Relaxed crystal structures

AgCoO2 (P63/mmc), relaxed in r2SCAN+U+rVV10:
{"group": "P6_3/mmc", "cell": {"a": 2.855, "c": 12.226}, "sites": [["Ag", "2c", "1/3", "2/3", 0.25], ["Co", "2a", 0, 0, 0], ["O", "4f", "1/3", "2/3", 0.0787]]}

CuCoO2 (P63/mmc), relaxed in r2SCAN+U+rVV10:
{"group": "P6_3/mmc", "cell": {"a": 2.825, "c": 11.249}, "sites": [["Cu", "2c", "1/3", "2/3", 0.25], ["Co", "2a", 0, 0, 0], ["O", "4f", "1/3", "2/3", 0.0871]]}

CuCoO2 (P63/mmc), relaxed in PBEsol:
{"group": "P6_3/mmc", "cell": {"a": 2.82, "c": 11.207}, "sites": [["Cu", "2c", "1/3", "2/3", 0.25], ["Co", "2a", 0, 0, 0], ["O", "4f", "1/3", "2/3", 0.0862]]}

CuAlO2 (P63/mmc), relaxed in PBEsol:
{"group": "P6_3/mmc", "cell": {"a": 2.85, "c": 11.268}, "sites": [["Cu", "2c", "1/3", "2/3", 0.25], ["Al", "2a", 0, 0, 0], ["O", "4f", "1/3", "2/3", 0.0857]]}

AuAlO2 (P63/mmc), relaxed in r2SCAN+U+rVV10:
{"group": "P6_3/mmc", "cell": {"a": 2.89, "c": 12.201}, "sites": [["Au", "2c", "1/3", "2/3", 0.25], ["Al", "2a", 0, 0, 0], ["O", "4f", "1/3", "2/3", 0.0773]]}

AgAlO2 (P63/mmc), relaxed in r2SCAN+U+rVV10:
{"group": "P6_3/mmc", "cell": {"a": 2.87, "c": 12.233}, "sites": [["Ag", "2c", "1/3", "2/3", 0.25], ["Al", "2a", 0, 0, 0], ["O", "4f", "1/3", "2/3", 0.078]]}

AuScO2 (P63/mmc), relaxed in r2SCAN+U+rVV10:
{"group": "P6_3/mmc", "cell": {"a": 3.22, "c": 12.156}, "sites": [["Au", "2c", "1/3", "2/3", 0.25], ["Sc", "2a", 0, 0, 0], ["O", "4f", "1/3", "2/3", 0.0822]]}

AgRhO2 (P63/mmc), relaxed in r2SCAN+U+rVV10:
{"group": "P6_3/mmc", "cell": {"a": 3.058, "c": 12.439}, "sites": [["Ag", "2c", "1/3", "2/3", 0.25], ["Rh", "2a", 0, 0, 0], ["O", "4f", "1/3", "2/3", 0.0816]]}

AgGaO2 (P63/mmc), relaxed in r2SCAN+U+rVV10:
{"group": "P6_3/mmc", "cell": {"a": 2.971, "c": 12.391}, "sites": [["Ag", "2c", "1/3", "2/3", 0.25], ["Ga", "2a", 0, 0, 0], ["O", "4f", "1/3", "2/3", 0.081]]}
